Relaxed surfaces of BaSr2Mg2Cu2P4 (P-3)

Miller indices refer to the conventional cell with roughly a = 7.3 Å, c = 16.0 Å. A slab's termination, or an adsorbate's site, needn't be the most stable one. Unless it was free, the lattice is the bulk crystal's, which may come from another functional.

A (11-21) slab (9 Ba, 18 Cu, 18 Mg, 36 P and 18 Sr atoms), relaxed in r2SCAN:
99
Lattice="12.6667 0 0 -6.3333 16.5145 0 0 0 28.6708" pbc="T T F"
Cu 6.343 10.378 8.44
Cu 2.105 10.202 8.493
Cu -2.108 10.283 8.503
P -0.008 10.382 9.227
P 4.223 10.482 9.167
P 8.457 10.549 9.181
Ba 2.109 13.027 9.532
Sr -2.132 12.932 9.825
Sr 6.343 12.943 9.841
Mg 2.135 1.111 10.109
Mg 6.301 1.08 10.175
Mg 10.56 1.084 10.183
P -4.213 15.135 10.415
P -0.047 15.103 10.53
P 4.253 15.114 10.529
Ba 6.332 8.484 10.755
P 0.03 2.202 10.878
P 4.22 2.245 10.915
P 8.415 2.175 10.89
Sr 2.108 8.645 10.953
Sr -2.091 8.675 10.966
Cu 4.215 11.049 11.469
Cu 8.43 11.027 11.479
Cu 0.021 11.063 11.471
Ba 10.553 4.5 11.584
Mg 2.096 16.046 11.594
Mg -2.138 16.08 11.594
Mg 6.368 16.094 11.564
Sr 2.116 4.414 11.773
Sr 6.326 4.386 11.814
P 0.031 6.755 12.517
P 4.195 6.783 12.504
P 8.447 6.797 12.564
P -2.111 11.319 12.621
P 6.308 11.265 12.632
P 2.132 11.359 12.608
Ba -4.236 13.68 13.323
Sr 0.012 13.679 13.346
Sr 4.209 13.681 13.329
Mg -0.025 1.99 13.482
Mg 4.232 1.973 13.508
Mg 8.461 1.959 13.486
Cu -2.127 7.037 13.724
Cu 2.113 7.048 13.694
Cu 6.354 7.088 13.705
P -2.09 15.94 14.174
P 2.119 15.892 14.173
P 6.3 15.946 14.155
Ba 0 9.472 14.335
Sr 4.24 9.466 14.319
Sr 8.426 9.477 14.351
P 2.09 3.004 14.497
P 6.367 2.998 14.516
P 10.547 3.052 14.498
Cu 2.127 11.906 14.947
Cu -2.113 11.895 14.976
Cu 6.313 11.855 14.965
Mg 6.358 0.439 15.189
Mg 2.101 0.456 15.162
Mg 10.539 0.47 15.185
Sr -0.012 5.264 15.325
Ba 4.236 5.263 15.348
Sr 8.458 5.263 15.342
P 2.111 7.625 16.049
P 6.358 7.679 16.039
P -2.132 7.585 16.062
P 4.219 12.146 16.107
P -4.195 12.161 16.167
P -0.031 12.188 16.154
Sr -2.116 14.529 16.898
Sr 6.341 14.557 16.857
Mg 6.298 2.85 17.107
Mg 2.138 2.864 17.077
Mg 10.57 2.897 17.077
Ba 2.113 14.444 17.087
Cu -0.021 7.881 17.199
Cu 4.236 7.916 17.192
Cu 8.452 7.895 17.202
Sr -2.108 10.298 17.718
Sr 2.091 10.268 17.705
P 2.114 0.184 17.756
P 6.304 0.227 17.792
P 10.585 0.254 17.781
Ba 6.335 10.459 17.916
P 0.047 3.841 18.141
P 8.414 3.829 18.141
P 4.213 3.808 18.256
Mg 0.032 1.349 18.496
Mg 8.44 1.345 18.488
Mg 4.198 1.318 18.562
Sr 2.132 6.011 18.846
Sr 6.323 6 18.83
Ba -2.109 5.916 19.139
P 0.008 8.562 19.443
P 4.209 8.394 19.49
P 8.444 8.461 19.504
Cu 6.324 8.566 20.23
Cu -2.105 8.742 20.178
Cu 2.108 8.66 20.167

A (11-23) slab (12 Ba, 24 Cu, 24 Mg, 48 P and 24 Sr atoms), relaxed in r2SCAN with the first 60 atoms held:
132
Lattice="12.6667 0 0 -6.3333 19.4857 0 0 0 26.9599" pbc="T T F"
P -2.136 9.666 11.158
P 2.111 9.69 11.193
P 6.358 9.666 11.158
Sr 0 7.209 11.374
Ba 4.222 7.209 11.374
Sr 8.444 7.195 11.383
P 2.082 4.835 11.487
P 6.369 4.841 11.496
P 10.549 4.869 11.538
Cu -4.2 15.296 11.748
Cu -0.023 15.297 11.749
Cu 4.223 15.318 11.781
Sr -2.111 12.818 11.977
Sr 2.111 12.843 11.961
Ba 6.333 12.831 11.969
Cu 8.443 10.343 12.157
Cu 0.023 10.364 12.189
Cu 4.2 10.366 12.19
P -0.035 1.334 12.442
P 8.451 1.306 12.4
P 4.251 1.341 12.451
Ba -4.222 18.452 12.564
Sr 0 18.452 12.564
Sr 4.222 18.466 12.555
P -2.111 15.971 12.744
P 2.136 15.996 12.78
P 6.308 15.995 12.78
Mg 2.099 2.647 12.983
Mg 6.356 2.658 12.998
Mg 10.545 2.67 13.016
Mg 2.122 5.564 13.944
Mg 6.31 5.576 13.962
Mg 10.568 5.587 13.977
P 0.025 11.724 14.18
P 4.197 11.724 14.18
P 8.444 11.748 14.215
Ba -2.111 9.267 14.396
Sr 2.111 9.254 14.405
Sr 6.333 9.267 14.396
P 0.035 6.9 14.518
P 8.416 6.893 14.509
P 4.216 6.928 14.56
Cu -2.11 17.377 14.803
Cu 2.133 17.354 14.77
Cu 6.31 17.355 14.771
Sr -4.222 14.901 14.983
Ba 0 14.889 14.991
Sr 4.222 14.877 14.999
Cu -2.133 12.424 15.212
Cu 2.11 12.401 15.179
Cu 6.357 12.423 15.211
P 2.118 3.365 15.422
P 6.298 3.393 15.464
P 10.584 3.399 15.473
Sr 0 1.025 15.586
Sr 4.222 1.039 15.577
Ba 8.444 1.025 15.586
P 4.222 18.03 15.767
P -4.197 18.054 15.802
P -0.025 18.054 15.802
Mg 2.127 1.477 8.081
Mg 6.303 1.489 8.132
Mg 10.571 1.487 8.136
Ba 10.549 5.258 8.051
Sr 2.121 5.226 8.33
Sr 6.32 5.247 8.321
P 4.224 7.587 8.275
P 8.426 2.735 8.373
P 0.028 2.754 8.39
P 4.214 2.797 8.405
P 0.027 7.5 8.404
P 8.421 7.578 8.376
Ba 0.002 10.584 8.875
Cu 6.339 13.551 9.036
Cu 2.126 8.23 9.12
Cu 6.328 8.254 9.115
Sr 4.229 10.524 9.089
Sr 8.436 10.527 9.076
Cu 2.091 13.489 9.1
Cu -2.108 13.57 9.104
Cu -2.119 8.232 9.177
Ba 2.114 16.539 9.248
P -4.215 18.721 9.29
P -0.045 18.742 9.374
P 4.263 18.743 9.37
Sr -2.125 16.565 9.502
Sr 6.349 16.56 9.522
P -4.213 13.947 9.67
P 4.216 13.865 9.664
P -0.014 13.922 9.761
Mg 0.031 0.591 9.997
Mg 4.2 0.593 10.013
Mg 8.436 0.566 9.987
Mg -0.039 3.543 10.885
Mg 4.232 3.535 10.908
Mg 8.473 3.523 10.867
Mg 0.039 4.691 16.075
Mg 4.193 4.711 16.093
Mg 8.434 4.699 16.052
Mg 8.466 7.641 16.947
Mg -0.031 7.643 16.962
Mg 4.231 7.668 16.973
P 6.347 13.798 17.198
P -2.12 13.773 17.29
P 2.117 13.855 17.296
Sr -0.015 11.16 17.438
Sr 8.458 11.154 17.458
P 2.07 8.977 17.589
P 6.378 8.978 17.586
P -2.118 8.999 17.67
Ba 4.219 11.18 17.712
Cu 2.119 0.002 17.782
Cu 10.541 0.004 17.84
Cu 0.006 19.466 17.845
Cu -4.226 14.149 17.855
Cu -0.006 14.169 17.924
Cu 4.242 14.23 17.86
Sr -2.102 17.192 17.884
Sr 2.104 17.196 17.871
Ba 6.332 17.135 18.085
P -0.027 0.734 18.556
P 4.246 0.655 18.583
Sr 6.346 2.987 18.638
Sr 10.546 3.008 18.63
P 8.452 5.437 18.555
P -0.028 5.479 18.57
P 4.241 5.499 18.587
P 8.443 0.647 18.685
Mg 2.095 6.747 18.824
Mg 6.364 6.745 18.828
Ba 2.117 2.976 18.909
Mg -2.127 6.757 18.879

A (11-22) slab (12 Ba, 24 Cu, 24 Mg, 48 P and 24 Sr atoms), relaxed in r2SCAN with the first 51 atoms held:
132
Lattice="12.6667 0 0 0 17.6873 0 0 0 28.9205" pbc="T T F"
P 4.222 13.317 12.536
P 8.469 13.335 12.576
P 12.642 13.335 12.575
P 2.082 4.072 12.724
P 6.369 4.076 12.734
P 10.549 4.097 12.78
Ba 2.111 15.793 12.782
Sr 6.333 15.793 12.782
Sr 10.556 15.808 12.775
P 8.451 0.439 13.021
Sr 0 6.43 13.018
Ba 4.222 6.43 13.018
Sr 8.444 6.415 13.025
P 4.251 0.464 13.076
P 12.631 0.459 13.066
P 6.358 8.888 13.225
P 10.531 8.888 13.225
P 2.111 8.905 13.264
Mg 2.099 1.66 13.824
Mg 6.356 1.668 13.841
Mg 10.545 1.677 13.86
Cu 8.443 9.384 14.325
Cu 0.023 9.4 14.36
Cu 4.2 9.401 14.362
Sr 2.111 11.881 14.559
Ba 6.333 11.867 14.565
Sr 10.556 11.854 14.571
Cu 8.466 14.334 14.768
Cu 12.643 14.335 14.77
Cu 4.223 14.351 14.804
Mg 2.122 4.371 15.27
Mg 6.31 4.379 15.289
Mg 10.568 4.387 15.306
P 2.136 14.847 15.905
P 6.308 14.847 15.905
P 10.556 14.829 15.866
P 0.035 5.588 16.063
P 4.216 5.609 16.109
P 8.416 5.583 16.053
Sr 0 17.305 16.112
Sr 4.222 17.32 16.105
Ba 8.444 17.305 16.112
P 2.118 1.951 16.35
Sr 6.333 7.942 16.347
Ba 10.556 7.942 16.347
P 6.298 1.971 16.396
P 10.584 1.976 16.406
Sr 2.111 7.927 16.354
P 0.025 10.4 16.554
P 4.197 10.399 16.554
P 8.444 10.417 16.593
Ba 6.362 8.834 7.994
Sr 2.028 8.936 8.23
Sr 10.619 8.957 8.206
Cu 0.004 11.416 8.489
Cu 8.455 11.378 8.587
Cu 4.225 11.486 8.645
Mg 2.128 1.306 8.793
Mg 6.297 1.306 8.844
Mg 10.568 1.302 8.843
Ba 8.443 14.41 9.178
P 0.028 2.546 9.318
P 8.418 2.532 9.296
P 4.213 2.598 9.333
P 6.336 11.773 9.32
P 2.116 11.881 9.257
P 10.563 11.853 9.282
Sr 0.009 14.363 9.476
Sr 4.204 14.405 9.466
Ba 10.554 4.906 9.579
P 2.117 16.607 9.576
P 6.285 16.612 9.665
P 10.592 16.613 9.657
Sr 6.328 4.841 9.777
Sr 2.104 4.852 9.752
P 4.206 7.45 9.881
P 0.03 7.358 9.97
P 8.433 7.439 9.951
Mg 0.028 0.093 10.536
Mg 8.435 0.068 10.523
Mg 4.197 0.097 10.557
Cu 2.113 7.883 11.087
Cu 6.357 7.908 11.054
Cu 10.532 7.872 11.092
Sr 4.238 10.315 11.405
Sr 8.446 10.349 11.392
Ba 12.662 10.364 11.374
Cu 2.135 12.858 11.463
Cu 6.347 12.859 11.459
Cu 10.525 12.895 11.48
Mg 8.469 2.826 11.921
Mg 12.634 2.841 11.944
Mg 4.229 2.842 11.956
Mg 0.042 3.13 17.23
Mg 4.19 3.149 17.248
Mg 8.435 3.148 17.204
Cu 2.143 10.835 17.687
Cu 6.302 10.857 17.688
Cu 10.547 10.863 17.689
Ba 0.001 13.504 18.047
Sr 4.215 13.489 17.951
Sr 8.434 13.493 17.978
Cu 6.334 15.895 18.114
Cu 10.537 15.938 18.121
Cu 2.124 15.951 18.058
Mg 4.235 5.908 18.624
Mg 8.47 5.879 18.595
Mg 12.634 5.873 18.612
P 4.245 16.44 18.938
P 12.64 16.551 18.936
P 8.435 16.417 19.034
Sr 6.342 1.037 19.448
P 2.078 7.035 19.419
P 6.381 7.043 19.418
Sr 10.549 1.058 19.453
P 10.546 7.041 19.504
Sr 12.657 9.239 19.669
Sr 8.455 9.261 19.686
Ba 2.119 0.957 19.768
P 8.451 3.406 19.783
P 12.641 3.446 19.808
P 4.246 3.462 19.824
P 6.341 11.774 19.8
P 10.542 11.641 19.87
P 2.111 11.688 19.861
Ba 4.228 9.197 20.083
Mg 2.1 4.663 20.265
Mg 6.366 4.665 20.274
Mg 10.539 4.663 20.328
Cu 4.226 12.141 20.516
Cu 8.44 12.051 20.539
Cu 12.659 11.976 20.606

A (0001) slab (3 Ba, 6 Cu, 6 Mg, 12 P and 6 Sr atoms), relaxed in r2SCAN:
33
Lattice="7.3131 0 0 -3.6565 6.3333 0 0 0 30.0348" pbc="T T F"
Mg 1.213 2.121 8.016
Mg -2.426 4.222 8.016
Mg 1.213 6.323 8.016
P 2.42 0.027 8.626
P 6.079 2.082 8.626
P 2.47 4.224 8.626
Sr 0 0 10.711
Sr 3.657 2.111 10.694
Ba 0 4.222 10.703
Cu 2.45 0.023 12.855
P 4.861 0.025 12.859
P 1.247 2.111 12.859
Cu 6.069 2.111 12.855
Cu 2.451 4.2 12.855
P 4.861 4.197 12.859
Ba 0 0 15.017
Sr 3.657 2.111 15.032
Sr 0 4.222 15.002
P -1.205 2.136 17.176
Cu 1.206 2.133 17.18
Cu -2.412 4.223 17.18
P 2.409 4.222 17.176
P -1.204 6.309 17.176
Cu 1.207 6.311 17.18
Sr 0 0 19.324
Ba 3.657 2.111 19.332
Sr 0 4.222 19.34
P 1.186 2.11 21.408
P -2.423 4.251 21.408
P 1.236 6.306 21.408
Mg 2.444 0.011 22.019
Mg 6.082 2.111 22.019
Mg 2.444 4.212 22.019
